Relaxed point defects in ZnPLiS4 (I-4)

Each is one defect in a periodic cell, named by the atoms that it adds and removes. Nearby atoms may have rearranged, and its site needn't be the most stable one. Unless it was free, the lattice is the bulk crystal's, which may come from another functional.

One interstitial P atom (Li8P9S32Zn8, charge +4, atomic moments summing to 0.6 μB), relaxed in r2SCAN:
57
Lattice="-10.8466 0 0 0 -10.8466 0 -5.4233 -5.4233 9.5928" pbc="T T T"
Zn -10.88 -5.412 0.184
S -6.54 -9.176 0.999
S -1.211 -9.213 1.114
S -4.308 -1.666 1.053
S -9.641 -1.632 1.108
S -9.577 -7.02 1.311
S -1.314 -3.81 1.329
S -4.229 -6.719 1.447
S -6.595 -4.141 1.485
Li -2.69 -10.903 2.119
Li -8.139 -10.798 2.097
P -10.781 -8.263 2.394
P -5.337 -8.324 2.358
P -10.899 -2.597 2.387
P -5.494 -2.536 2.412
P -5.397 -5.428 2.631
Li -8.962 -5.868 3.299
Li -12.566 -4.962 3.384
S -6.635 -12.186 3.533
S -12.001 -12.141 3.546
S -9.648 -9.557 3.539
S -4.226 -9.519 3.519
S -6.539 -7.12 3.584
S -4.304 -3.741 3.647
S -9.862 -3.747 3.744
S -11.811 -7.148 3.785
Zn -8.105 -13.529 4.804
Zn -2.78 -8.167 4.78
Zn -13.334 -13.264 5.041
Zn -8.332 -8.426 5.046
S -9.285 -6.468 5.818
S -4 -6.52 5.884
S -12.35 -4.334 5.87
S -6.833 -4.268 5.929
S -4.128 -12.011 6.021
S -9.259 -11.861 6.04
S -12.494 -9.843 6.032
S -6.726 -9.74 5.997
Li -10.922 -7.919 6.895
Li -10.793 -13.725 7.065
P -13.608 -5.437 7.124
P -8.046 -5.413 7.128
Li -5.494 -13.583 7.343
P -13.756 -10.942 7.272
P -7.962 -10.772 7.257
Li -5.342 -8.113 7.269
Zn -10.867 -10.815 7.572
S -9.208 -15.056 8.32
S -9.2 -9.502 8.308
S -12.465 -6.688 8.282
S -14.631 -15.05 8.376
S -12.491 -12.146 8.378
S -7.017 -6.666 8.358
S -7.03 -12.04 8.534
S -14.712 -9.667 8.516
Zn -10.85 -5.449 9.395
Zn -5.421 -5.424 9.535

S in place of one Li atom (Li7P8S33Zn8, charge +1), loosely relaxed in r2SCAN:
56
Lattice="-10.8466 0 0 0 -10.8466 0 -5.4233 -5.4233 9.5928" pbc="T T T"
Zn -10.851 -10.853 0.032
Zn -5.359 -5.35 0.002
Zn -5.305 -0.023 0.001
Zn -10.903 -5.49 0.125
S -6.672 -9.335 1.103
S -4.223 -7.063 1.138
S -4.184 -1.675 1.115
S -1.211 -9.23 1.176
S -9.578 -7.045 1.24
S -6.68 -3.839 1.2
S -1.193 -3.747 1.19
S -9.576 -1.527 1.259
Li -2.688 -10.894 2.27
P -5.448 -8.198 2.316
Li -2.716 -5.394 2.26
P -10.825 -8.16 2.419
P -10.801 -2.676 2.431
P -5.427 -2.726 2.374
Li -8.13 -10.803 2.517
Li -8.133 -5.426 2.466
S -4.307 -9.431 3.51
S -11.963 -12.297 3.614
S -6.477 -12.322 3.6
S -6.559 -7.017 3.552
S -11.953 -6.866 3.557
S -4.297 -3.96 3.563
S -9.783 -9.374 3.695
S -9.717 -3.905 3.658
Zn -2.874 -7.956 4.511
Zn -2.709 -2.719 4.709
Zn -8.088 -13.524 4.825
Zn -8.133 -8.187 4.88
S -3.89 -11.893 5.946
S -4.102 -6.495 5.863
S -9.243 -6.434 5.929
S -12.354 -4.365 5.893
S -9.329 -11.945 6.016
S -6.849 -9.781 6.006
S -6.799 -4.213 6.017
S -12.563 -9.491 6.091
P -13.684 -5.399 7.01
Li -10.802 -13.588 7.123
Li -5.359 -13.513 7.242
P -8.059 -10.893 7.249
Li -5.459 -8.182 7.234
S -11.542 -8.106 7.197
P -8.038 -5.384 7.155
P -13.637 -10.912 7.344
S -12.664 -6.761 8.325
S -14.606 -15.093 8.395
S -9.232 -15.043 8.356
S -6.957 -12.157 8.438
S -12.383 -12.07 8.406
S -6.981 -6.632 8.405
S -14.715 -9.68 8.528
S -9.092 -9.653 8.457

S in place of one Li atom (Li7P8S33Zn8, charge +3), loosely relaxed in r2SCAN:
56
Lattice="-10.8466 0 0 0 -10.8466 0 -5.4233 -5.4233 9.5928" pbc="T T T"
Zn -0.033 -10.844 0.013
Zn -5.376 -10.886 0.123
Zn -10.853 -5.518 0.075
Zn -5.38 -5.404 0.083
S -1.24 -9.214 1.146
S -1.178 -3.794 1.147
S -6.69 -9.286 1.158
S -9.564 -7.081 1.196
S -4.198 -7.068 1.197
S -6.671 -3.813 1.197
S -4.179 -1.679 1.157
S -9.587 -1.53 1.208
Li -2.69 -10.854 2.282
Li -2.689 -5.362 2.33
P -10.829 -8.166 2.381
P -5.435 -8.191 2.375
Li -8.144 -5.446 2.402
P -10.804 -2.688 2.379
P -5.421 -2.73 2.414
Li -8.147 -10.836 2.497
S -11.921 -6.864 3.547
S -11.964 -12.312 3.556
S -6.481 -12.318 3.634
S -4.301 -9.429 3.563
S -6.559 -6.981 3.586
S -4.325 -3.972 3.618
S -9.712 -3.909 3.608
S -9.806 -9.408 3.652
Zn -2.829 -7.955 4.525
Zn -2.694 -2.721 4.684
Zn -8.14 -13.498 4.786
Zn -8.157 -8.237 4.806
S -3.769 -11.778 5.897
S -4.098 -6.527 5.872
S -9.277 -6.432 5.858
S -12.358 -4.384 5.871
S -9.371 -11.926 5.989
S -6.874 -9.766 5.996
S -6.94 -4.258 6.026
S -12.397 -9.408 6.143
P -13.699 -5.397 6.989
Li -10.867 -13.596 7.086
Li -5.235 -13.478 7.11
P -8.067 -10.91 7.203
P -8.125 -5.412 7.226
Li -5.453 -8.182 7.253
S -11.431 -8.054 7.331
P -13.563 -10.874 7.373
S -14.618 -15.091 8.372
S -9.343 -15.081 8.371
S -6.949 -12.176 8.374
S -12.367 -12.089 8.431
S -12.648 -6.708 8.369
S -7.061 -6.658 8.434
S -9.083 -9.717 8.507
S -14.665 -9.647 8.528

S in place of one Li atom (Li7P8S33Zn8, charge -1), loosely relaxed in r2SCAN:
56
Lattice="-10.8466 0 0 0 -10.8466 0 -5.4233 -5.4233 9.5928" pbc="T T T"
Zn -5.499 -5.467 0.036
Zn -10.874 -5.448 0.053
S -9.733 -1.634 1.035
S -1.291 -9.246 1.136
S -4.215 -1.643 1.142
S -6.595 -9.264 1.177
S -9.614 -7.053 1.221
S -6.722 -3.864 1.228
S -1.313 -3.86 1.206
S -4.295 -6.958 1.408
Li -8.136 -10.929 2.072
Li -2.791 -10.834 2.349
P -10.92 -2.678 2.326
P -10.835 -8.244 2.367
P -5.462 -2.717 2.362
P -5.47 -8.198 2.529
Li -8.143 -5.509 2.55
Li -2.701 -5.452 2.528
S -9.755 -9.63 3.396
S -12.028 -12.307 3.549
S -6.578 -12.262 3.487
S -9.743 -3.837 3.528
S -11.907 -7.021 3.61
S -4.367 -3.913 3.622
S -4.296 -9.403 3.714
S -6.724 -7.153 3.785
Zn -8.157 -13.425 4.749
Zn -2.742 -13.543 4.792
Zn -8.3 -8.611 4.907
Zn -13.481 -8.182 4.91
S -9.238 -5.822 5.683
S -3.96 -11.973 5.992
S -3.921 -6.501 5.954
S -12.352 -4.256 6
S -9.433 -12.041 6.092
S -6.882 -10.018 6.084
S -6.782 -3.953 6.067
S -12.3 -9.727 6.153
S -9.735 -7.643 6.406
Li -5.469 -8.162 7.025
P -13.577 -10.86 7.215
P -13.551 -5.414 7.212
P -8.02 -5.1 7.206
Li -10.9 -13.586 7.318
P -8.157 -11.008 7.343
Li -5.324 -13.395 7.381
S -7.051 -6.574 8.231
S -14.677 -15.037 8.424
S -14.762 -9.651 8.387
S -12.443 -6.647 8.361
S -12.535 -12.114 8.479
S -9.248 -9.77 8.502
S -9.186 -14.922 8.556
S -7.048 -12.204 8.594
Zn -10.823 -5.466 9.513
Zn -5.499 -5.402 9.515

S in place of one Li atom (Li7P8S33Zn8, charge -3), relaxed in r2SCAN:
56
Lattice="-10.8466 0 0 0 -10.8466 0 -5.4233 -5.4233 9.5928" pbc="T T T"
Zn -0.068 -10.834 0.044
Zn -5.121 -10.695 0.133
Zn -5.701 -5.544 0.06
S -1.102 -3.779 1.007
S -4.271 -7.055 1.246
S -9.51 -6.965 1.23
S -9.574 -1.546 1.184
S -1.273 -9.247 1.261
S -7.072 -4.291 1.275
S -6.561 -9.261 1.429
S -3.742 -1.058 1.37
Li -2.762 -5.305 2.006
P -5.402 -2.738 1.975
P -10.779 -2.738 2.333
P -10.851 -8.046 2.362
Li -8.083 -10.869 2.461
P -5.368 -8.108 2.609
Li -8.202 -5.607 2.731
Li -2.566 -10.59 2.809
S -4.289 -4.018 3.326
S -6.48 -12.383 3.426
S -11.973 -6.668 3.367
S -11.929 -12.444 3.561
S -9.792 -9.294 3.62
S -9.745 -3.93 3.64
S -4.126 -9.121 3.916
S -6.525 -6.956 3.858
Zn -2.784 -2.893 4.578
Zn -8.022 -2.665 4.627
Zn -8.261 -8.143 4.95
Zn -13.408 -7.621 4.941
S -12.341 -10.364 5.686
S -4.076 -12.269 5.896
S -6.857 -4.247 5.886
S -9.284 -11.999 5.979
S -9.399 -6.464 6.048
S -12.347 -4.231 6.038
S -6.99 -9.728 6.099
S -3.983 -6.247 6.144
S -11.992 -8.536 6.496
Li -5.364 -8.103 6.986
Li -10.806 -13.543 7.071
P -13.644 -11.226 7.089
P -8.092 -5.341 7.112
Li -5.504 -13.657 7.26
P -8.177 -10.895 7.308
P -13.536 -5.242 7.379
S -14.623 -9.76 8.109
S -9.15 -14.884 8.275
S -6.954 -6.596 8.276
S -12.528 -12.363 8.365
S -6.96 -12.095 8.474
S -9.366 -9.783 8.507
S -14.726 -14.906 8.58
S -12.377 -6.375 8.585
Zn -16.108 -10.85 9.544

S in place of one Li atom (Li7P8S33Zn8, charge +2, atomic moments summing to 0.7 μB), loosely relaxed in r2SCAN:
56
Lattice="-10.8466 0 0 0 -10.8466 0 -5.4233 -5.4233 9.5928" pbc="T T T"
Zn -10.861 -10.854 0.037
Zn -5.378 -5.371 0.039
Zn -5.342 -10.878 0.071
Zn -10.871 -5.491 0.107
S -6.687 -9.308 1.128
S -4.18 -1.678 1.138
S -1.224 -9.222 1.162
S -9.57 -7.06 1.218
S -4.21 -7.06 1.16
S -6.682 -3.823 1.198
S -1.19 -3.771 1.18
S -9.584 -1.537 1.24
Li -2.684 -10.883 2.278
P -5.439 -8.193 2.336
Li -2.703 -5.388 2.303
P -10.824 -8.162 2.401
Li -8.139 -5.424 2.431
P -10.809 -2.68 2.416
P -5.426 -2.73 2.393
Li -8.134 -10.823 2.5
S -4.305 -9.431 3.528
S -11.965 -12.302 3.599
S -6.472 -12.315 3.618
S -6.56 -6.997 3.561
S -11.928 -6.863 3.56
S -4.312 -3.968 3.591
S -9.711 -3.9 3.641
S -9.789 -9.397 3.667
Zn -2.85 -7.958 4.508
Zn -2.707 -2.721 4.702
Zn -8.11 -13.496 4.8
Zn -8.132 -8.23 4.823
S -3.839 -11.836 5.926
S -4.101 -6.519 5.864
S -9.242 -6.433 5.877
S -12.358 -4.378 5.886
S -9.348 -11.927 6.004
S -6.851 -9.773 6.006
S -6.875 -4.25 6.008
S -12.479 -9.46 6.097
P -13.693 -5.406 6.998
Li -10.834 -13.588 7.097
Li -5.32 -13.494 7.189
P -8.063 -10.894 7.225
Li -5.453 -8.177 7.246
P -8.074 -5.396 7.202
S -11.486 -8.092 7.26
P -13.6 -10.888 7.351
S -12.657 -6.744 8.347
S -14.613 -15.101 8.386
S -9.292 -15.068 8.361
S -12.376 -12.077 8.41
S -6.965 -12.149 8.424
S -7.02 -6.646 8.427
S -14.688 -9.66 8.524
S -9.095 -9.668 8.479

S in place of one Zn atom (Li8P8S33Zn7, charge +4), loosely relaxed in r2SCAN:
56
Lattice="-10.8466 0 0 0 -10.8466 0 -5.4233 -5.4233 9.5928" pbc="T T T"
Zn -5.417 -10.856 0.082
S -9.666 -1.585 1
S -4.277 -7.075 1.147
S -1.246 -3.8 1.078
S -6.708 -9.256 1.18
S -9.458 -6.938 1.163
S -6.671 -3.763 1.162
S -4.181 -1.609 1.205
S -1.491 -8.636 1.608
Li -3.016 -5.154 2.019
P -5.472 -8.159 2.408
P -10.546 -8.005 2.427
Li -7.959 -5.386 2.387
P -10.962 -2.734 2.354
P -5.428 -2.707 2.409
Li -2.851 -10.925 2.524
Li -8.054 -10.773 2.495
S -12.38 -7.121 3.102
S -9.634 -3.833 3.408
S -11.938 -12.312 3.577
S -6.52 -12.318 3.633
S -4.402 -9.417 3.646
S -6.499 -6.887 3.643
S -4.336 -3.964 3.619
S -9.74 -9.271 3.733
Zn -8.171 -13.451 4.82
Zn -2.757 -2.706 4.765
Zn -2.8 -8.291 4.89
Zn -7.991 -8.123 4.878
S -3.929 -11.915 5.932
S -3.888 -6.491 5.883
S -6.937 -4.321 5.919
S -6.918 -9.841 5.978
S -12.262 -9.745 5.983
S -9.434 -11.98 6.067
S -9.278 -6.66 6.213
S -12.383 -4.169 6.221
Li -5.242 -8.348 6.892
Li -5.533 -13.43 7.022
P -13.528 -10.859 7.171
P -8.144 -10.897 7.243
P -13.474 -5.563 7.163
P -8.106 -5.349 7.199
Li -10.853 -8.262 7.372
Li -10.714 -13.532 7.489
S -6.763 -6.761 8.271
S -12.491 -12.091 8.43
S -7.006 -12.126 8.438
S -14.631 -9.596 8.354
S -14.855 -15.26 8.477
S -9.191 -9.659 8.498
S -12.438 -6.699 8.459
S -9.051 -15.094 8.592
Zn -5.395 -10.82 9.472
S -5.44 -5.602 9.451
Zn -10.915 -10.829 9.58

S in place of one Zn atom (Li8P8S33Zn7, charge +2), relaxed in r2SCAN:
56
Lattice="-10.8466 0 0 0 -10.8466 0 -5.4233 -5.4233 9.5928" pbc="T T T"
Zn -5.442 -10.853 0.048
Zn -5.381 -5.428 0.009
S -9.887 -1.416 0.928
S -1.315 -3.85 1.117
S -6.613 -3.772 1.13
S -6.635 -9.188 1.173
S -9.688 -7.116 1.168
S -4.163 -7.01 1.231
S -4.158 -1.549 1.237
S -1.453 -9.187 1.514
Li -8.066 -5.511 2.141
P -10.994 -2.75 2.341
Li -8.092 -10.695 2.387
P -5.419 -8.102 2.425
P -5.408 -2.696 2.39
P -10.857 -8.111 2.507
Li -2.774 -5.406 2.451
Li -2.876 -10.899 2.696
S -9.577 -3.814 3.291
S -11.939 -12.363 3.617
S -6.55 -12.301 3.564
S -6.569 -6.852 3.574
S -4.348 -3.932 3.643
S -9.754 -9.358 3.688
S -4.388 -9.31 3.724
S -11.961 -6.835 3.674
Zn -8.119 -13.487 4.793
Zn -8.064 -8.152 4.775
Zn -13.561 -2.767 4.827
Zn -13.572 -8.115 4.863
S -12.211 -4.382 5.87
S -9.386 -11.952 5.97
S -3.896 -11.946 5.954
S -6.884 -9.763 5.982
S -12.312 -9.72 6.01
S -3.932 -6.479 6.002
S -6.924 -4.335 5.976
S -9.327 -6.618 6.087
Li -5.346 -13.567 7.134
Li -5.259 -8.266 7.084
Li -10.845 -13.557 7.197
P -13.52 -10.867 7.204
P -8.114 -10.887 7.185
P -13.445 -5.423 7.151
P -8.196 -5.351 7.174
Li -10.853 -8.21 7.284
S -14.408 -14.933 8.302
S -7.015 -12.151 8.368
S -12.417 -12.087 8.43
S -14.661 -9.675 8.437
S -9.195 -9.651 8.407
S -12.402 -6.668 8.402
S -9.216 -15.03 8.458
S -7.066 -6.757 8.456
S -5.73 -5.515 9.539
Zn -5.453 -10.918 9.55

S in place of one Zn atom (Li8P8S33Zn7, charge +3, atomic moments summing to 0.7 μB), loosely relaxed in r2SCAN:
56
Lattice="-10.8466 0 0 0 -10.8466 0 -5.4233 -5.4233 9.5928" pbc="T T T"
Zn -5.47 -10.831 0.055
S -1.148 -3.761 1.119
S -6.744 -9.279 1.228
S -4.296 -7.092 1.156
S -9.421 -6.915 1.192
S -6.672 -3.809 1.195
S -4.226 -1.598 1.184
S -9.358 -1.824 1.405
S -1.448 -8.665 1.555
Li -2.955 -5.142 1.941
P -5.482 -8.181 2.42
P -10.53 -8.011 2.41
P -5.422 -2.727 2.416
Li -2.763 -10.968 2.461
Li -7.998 -5.339 2.539
P -10.811 -2.793 2.466
Li -8.079 -10.842 2.575
S -12.371 -7.153 3.07
S -11.894 -12.343 3.609
S -4.369 -9.454 3.602
S -4.286 -3.975 3.584
S -6.5 -12.37 3.686
S -9.741 -9.277 3.724
S -6.494 -6.916 3.675
S -9.758 -4.038 3.707
Zn -2.704 -2.716 4.742
Zn -8.208 -13.511 4.815
Zn -2.812 -8.309 4.883
Zn -8.027 -8.118 4.903
S -3.889 -11.902 5.894
S -3.913 -6.527 5.859
S -6.982 -4.333 5.909
S -9.392 -11.929 6.039
S -6.892 -9.78 6.029
S -12.242 -9.716 6.003
S -12.335 -4.254 6.084
S -9.382 -6.653 6.152
Li -5.575 -13.368 6.883
Li -5.268 -8.257 7.032
P -13.524 -5.511 7.116
P -13.515 -10.855 7.16
P -8.196 -5.354 7.161
Li -10.78 -13.534 7.308
P -8.12 -10.872 7.257
Li -10.888 -8.214 7.448
S -14.961 -15.114 8.177
S -6.797 -6.601 8.246
S -12.468 -12.11 8.39
S -6.972 -12.112 8.429
S -14.604 -9.606 8.364
S -9.17 -15.056 8.513
S -9.187 -9.665 8.533
S -12.55 -6.638 8.48
S -5.484 -5.377 9.251
Zn -16.221 -10.799 9.511
Zn -10.922 -10.864 9.587

S in place of one Zn atom (Li8P8S33Zn7, charge +1, atomic moments summing to 0.7 μB), relaxed in r2SCAN:
56
Lattice="-10.8466 0 0 0 -10.8466 0 -5.4233 -5.4233 9.5928" pbc="T T T"
Zn -5.386 -10.857 0.039
Zn -5.398 -5.415 0.002
S -0.533 -0.408 0.053
S -9.938 -1.593 0.874
S -6.606 -3.756 1.128
S -6.578 -9.175 1.153
S -9.651 -7.004 1.227
S -4.16 -6.958 1.246
S -1.359 -3.932 1.187
S -4.13 -1.539 1.262
S -1.454 -8.939 1.47
Li -8.184 -10.689 2.212
Li -8.046 -5.449 2.219
P -5.391 -8.088 2.431
P -10.988 -2.816 2.361
P -5.406 -2.669 2.391
P -10.882 -8.013 2.521
Li -2.713 -10.777 2.561
Li -2.76 -5.447 2.577
S -9.615 -3.888 3.392
S -6.604 -12.283 3.511
S -11.932 -12.373 3.599
S -9.764 -9.351 3.62
S -6.554 -6.868 3.594
S -4.329 -9.289 3.71
S -4.367 -3.895 3.671
S -11.872 -6.746 3.819
Zn -8.107 -8.173 4.739
Zn -13.558 -13.567 4.837
Zn -8.102 -13.527 4.783
Zn -13.536 -8.049 4.858
S -6.912 -9.788 5.93
S -9.388 -12.003 5.971
S -3.935 -11.961 5.988
S -12.337 -9.73 5.989
S -9.352 -6.567 5.977
S -3.907 -6.43 6.028
S -6.878 -4.355 5.969
S -12.228 -4.285 5.967
Li -5.259 -8.271 6.974
P -8.135 -5.444 7.136
Li -5.341 -13.629 7.23
P -13.543 -10.861 7.2
P -8.126 -10.897 7.157
Li -10.85 -8.176 7.195
P -13.462 -5.357 7.225
Li -10.79 -13.564 7.289
S -7.104 -6.98 8.257
S -14.457 -14.954 8.425
S -12.436 -12.07 8.436
S -7.023 -12.133 8.36
S -14.685 -9.652 8.406
S -9.235 -9.662 8.355
S -12.369 -6.643 8.404
S -9.104 -15.111 8.47
Zn -5.458 -10.905 9.562

Li in place of one S atom (Li9P8S31Zn8, charge +1), loosely relaxed in r2SCAN:
56
Lattice="-10.8466 0 0 0 -10.8466 0 -5.4233 -5.4233 9.5928" pbc="T T T"
Zn -0.138 -10.73 -0.001
Zn -10.828 -5.542 0.097
S -6.632 -9.163 1.147
S -1.377 -9.189 1.144
S -1.223 -3.81 1.135
S -4.178 -1.588 1.131
S -4.147 -6.988 1.168
S -6.64 -3.804 1.157
S -9.713 -1.495 1.171
S -9.652 -7.138 1.27
Li -7.714 -11.213 1.845
Li -2.793 -10.784 2.31
Li -8.22 -5.454 2.31
P -10.858 -2.705 2.348
P -5.379 -8.093 2.371
Li -2.636 -5.451 2.412
P -5.373 -2.727 2.356
P -10.859 -8.336 2.516
S -12.052 -12.343 3.542
S -6.496 -6.8 3.524
S -6.476 -12.328 3.558
S -4.336 -9.32 3.629
S -11.964 -6.937 3.639
S -4.273 -3.951 3.571
S -9.745 -3.895 3.582
Li -10.704 -10.485 4.373
Zn -8.094 -2.693 4.713
Zn -2.771 -8.016 4.784
Zn -2.751 -2.735 4.839
Zn -7.678 -7.84 5.147
S -9.323 -11.898 5.902
S -9.352 -6.493 5.905
S -3.915 -11.914 5.973
S -6.799 -9.734 5.969
S -12.363 -9.593 6.036
S -12.364 -4.333 5.993
S -6.892 -4.254 5.957
S -4.014 -6.518 6.069
Li -10.837 -13.553 7.07
P -8.135 -5.363 7.148
Li -5.408 -13.517 7.217
P -13.512 -10.871 7.216
P -8.106 -10.787 7.185
Li -10.86 -8.002 7.242
P -13.606 -5.396 7.238
Li -5.318 -8.169 7.378
S -9.264 -14.985 8.323
S -9.243 -9.567 8.344
S -7.056 -6.615 8.346
S -14.687 -14.999 8.448
S -12.351 -12.1 8.353
S -7.059 -12.053 8.388
S -14.618 -9.713 8.488
S -12.466 -6.599 8.474
Zn -10.803 -16.201 9.56
Zn -10.817 -10.828 9.585

Li in place of one S atom (Li9P8S31Zn8, charge +3), loosely relaxed in r2SCAN:
56
Lattice="-10.8466 0 0 0 -10.8466 0 -5.4233 -5.4233 9.5928" pbc="T T T"
Zn -5.378 -10.777 0.012
Zn -5.384 -5.422 0.034
S -9.731 -7.118 1.037
S -1.231 -3.82 1.134
S -6.645 -9.159 1.182
S -4.138 -7.009 1.222
S -6.639 -3.814 1.17
S -4.194 -1.616 1.157
S -9.649 -1.544 1.176
S -1.291 -9.449 1.268
Li -7.716 -11.189 1.949
P -11.26 -7.875 2
Li -8.179 -5.368 2.313
P -10.839 -2.727 2.339
P -5.41 -8.081 2.416
Li -2.792 -5.287 2.386
P -5.395 -2.736 2.393
Li -2.982 -10.933 2.527
S -12.069 -12.384 3.509
S -6.484 -12.343 3.61
S -11.864 -6.962 3.631
S -6.55 -6.8 3.554
S -9.76 -3.936 3.58
S -4.377 -9.325 3.686
S -4.33 -3.957 3.655
Li -10.825 -10.803 4.725
Zn -8.089 -2.761 4.717
Zn -2.81 -8.092 4.84
Zn -13.568 -2.774 4.852
Zn -7.714 -7.847 5.2
S -3.843 -11.843 5.915
S -6.866 -9.796 5.923
S -9.313 -12.058 6.024
S -9.388 -6.534 6.011
S -3.945 -6.46 5.997
S -12.278 -4.323 5.997
S -6.907 -4.335 5.96
S -12.279 -9.519 6.096
Li -5.379 -13.516 7.013
P -8.104 -10.853 7.202
P -13.478 -10.828 7.207
Li -5.317 -8.153 7.199
P -13.536 -5.38 7.219
P -8.13 -5.394 7.201
Li -10.835 -13.612 7.261
Li -10.784 -8.014 7.457
S -6.947 -12.09 8.347
S -14.674 -14.953 8.357
S -9.181 -15.003 8.439
S -12.396 -12.065 8.406
S -14.559 -9.576 8.424
S -9.182 -9.639 8.415
S -7.033 -6.684 8.368
S -12.478 -6.578 8.509
Zn -5.44 -10.703 9.406
Zn -5.366 -5.47 9.38

Li in place of one S atom (Li9P8S31Zn8, charge -1), loosely relaxed in r2SCAN:
56
Lattice="-10.8466 0 0 0 -10.8466 0 -5.4233 -5.4233 9.5928" pbc="T T T"
Zn -5.407 -5.381 0.033
Zn -10.771 -5.538 0.1
S -1.405 -9.137 0.924
S -1.105 -3.718 1.132
S -4.234 -1.63 1.136
S -6.636 -9.235 1.164
S -4.191 -7.014 1.157
S -9.633 -7.127 1.318
S -6.7 -3.868 1.268
S -9.594 -1.341 1.318
Li -2.742 -10.768 2.144
Li -2.651 -5.411 2.292
P -10.975 -8.348 2.428
P -5.392 -8.125 2.398
P -5.416 -2.736 2.394
P -10.783 -2.611 2.39
Li -7.968 -10.669 2.571
Li -8.171 -5.596 2.579
S -12.02 -12.254 3.55
S -4.251 -9.4 3.545
S -6.47 -12.331 3.628
S -12.043 -6.91 3.552
S -4.245 -3.946 3.568
S -9.731 -3.842 3.637
S -6.478 -7.02 3.675
Li -10.483 -10.312 4.382
Zn -8.331 -8.623 4.424
Zn -2.784 -8.041 4.735
Zn -13.56 -13.546 4.808
Zn -8.092 -13.513 4.826
S -9.203 -6.587 5.808
S -9.324 -11.935 6.036
S -3.908 -11.933 5.994
S -12.352 -9.592 6.016
S -3.999 -6.497 6
S -12.332 -4.302 5.969
S -6.866 -4.229 6.019
S -6.782 -9.749 6.136
Li -10.713 -7.996 7.091
P -8.131 -5.45 7.102
Li -10.815 -13.579 7.172
P -13.512 -10.845 7.208
P -13.564 -5.422 7.182
Li -5.436 -13.511 7.317
P -8.041 -10.791 7.265
Li -5.406 -8.113 7.261
S -9.302 -15.096 8.33
S -14.636 -15.038 8.415
S -12.371 -12.065 8.376
S -14.637 -9.67 8.443
S -9.251 -9.578 8.406
S -12.436 -6.673 8.353
S -7.022 -6.646 8.37
S -7.075 -12.08 8.535
Zn -5.522 -16.183 9.562
Zn -10.88 -5.427 9.564

Li in place of one S atom (Li9P8S31Zn8, charge +2, atomic moments summing to 0.6 μB), loosely relaxed in r2SCAN:
56
Lattice="-10.8466 0 0 0 -10.8466 0 -5.4233 -5.4233 9.5928" pbc="T T T"
Zn -5.373 -5.416 0.002
S -1.402 -9.275 1.143
S -9.684 -7.082 1.142
S -1.24 -3.816 1.138
S -4.179 -1.599 1.137
S -6.632 -9.161 1.159
S -4.133 -6.999 1.192
S -6.622 -3.808 1.154
S -9.714 -1.509 1.167
Li -7.675 -11.271 1.779
P -11.02 -8.109 2.276
Li -8.192 -5.412 2.293
P -10.859 -2.715 2.343
Li -2.873 -10.85 2.405
P -5.388 -8.091 2.388
Li -2.715 -5.372 2.407
P -5.376 -2.727 2.372
S -12.075 -12.367 3.528
S -6.514 -6.798 3.53
S -6.482 -12.32 3.558
S -11.948 -6.914 3.64
S -4.302 -3.957 3.61
S -9.748 -3.911 3.572
S -4.349 -9.319 3.659
Li -10.793 -10.688 4.615
Zn -8.081 -2.721 4.696
Zn -2.788 -8.039 4.807
Zn -2.748 -2.754 4.85
Zn -7.682 -7.837 5.172
S -3.877 -11.868 5.945
S -6.823 -9.761 5.946
S -9.366 -6.509 5.945
S -6.894 -4.291 5.944
S -9.304 -11.98 5.96
S -12.333 -4.325 6.002
S -12.323 -9.541 6.078
S -3.987 -6.491 6.054
Li -10.837 -13.576 7.148
Li -5.387 -13.513 7.11
P -13.498 -10.84 7.219
P -8.094 -10.819 7.191
P -13.58 -5.383 7.242
P -8.13 -5.373 7.159
Li -5.324 -8.158 7.309
Li -10.816 -7.995 7.36
S -7.048 -6.638 8.35
S -14.685 -14.968 8.417
S -9.223 -14.983 8.36
S -12.367 -12.079 8.371
S -6.995 -12.073 8.361
S -9.202 -9.597 8.371
S -14.587 -9.636 8.467
S -12.475 -6.579 8.511
Zn -5.496 -16.197 9.504
Zn -10.786 -16.187 9.577
Zn -5.421 -10.833 9.553

Li in place of one P atom (Li9P7S32Zn8, charge -4), relaxed in r2SCAN:
56
Lattice="-10.8466 0 0 0 -10.8466 0 -5.4233 -5.4233 9.5928" pbc="T T T"
Zn -10.689 -5.272 0.117
Zn -0.211 -0.159 0.113
S -1.368 -9.37 0.97
S -6.619 -9.241 1.03
S -9.513 -6.893 0.977
S -4.175 -6.961 1.072
S -6.637 -3.832 1.198
S -4.186 -1.561 1.235
S -1.242 -3.816 1.322
S -9.671 -1.642 1.301
P -5.402 -8.119 2.252
Li -8.256 -5.518 2.31
Li -8.273 -10.68 2.378
Li -2.57 -10.724 2.379
Li -10.864 -8.142 2.405
P -5.419 -2.706 2.395
Li -2.603 -5.554 2.503
P -10.86 -2.734 2.542
S -6.582 -12.327 3.54
S -4.34 -9.33 3.501
S -6.509 -6.915 3.467
S -4.308 -3.933 3.598
S -9.699 -3.948 3.738
S -11.99 -12.365 3.753
S -9.599 -9.493 3.818
S -12.076 -6.798 3.863
Zn -7.98 -8.304 4.661
Zn -2.87 -7.951 4.711
Zn -8.016 -13.592 4.9
Zn -2.854 -13.523 4.933
Li -10.829 -8.172 5.501
S -12.642 -9.859 5.718
S -9.075 -6.4 5.7
S -9.265 -12.029 6.078
S -6.769 -9.763 6.06
S -4.084 -6.472 6.083
S -12.446 -4.231 6.114
S -4.138 -12.153 6.298
S -6.733 -4.117 6.274
P -8.04 -5.421 7.134
Li -10.846 -13.551 7.181
P -13.656 -10.862 7.153
P -8.135 -10.75 7.222
Li -5.417 -8.136 7.207
P -13.553 -5.523 7.265
S -9.45 -9.445 8.072
S -12.251 -6.836 8.127
S -9.324 -15.141 8.276
S -12.374 -11.983 8.307
S -14.618 -9.496 8.335
S -7.081 -6.793 8.319
S -14.542 -15.359 8.713
S -7.148 -11.777 8.656
Li -5.417 -13.56 8.942
Zn -10.797 -10.729 9.468
Zn -10.867 -5.541 9.474
